Relaxed crystal structures

HfTiN2 (R-3m), relaxed in PBEsol:
{"group": "R-3m", "cell": {"a": 3.097, "c": 15.025}, "sites": [["Hf", "3a", 0, 0, 0], ["Ti", "3b", 0, 0, 0.5], ["N", "6c", 0, 0, 0.2465]]}
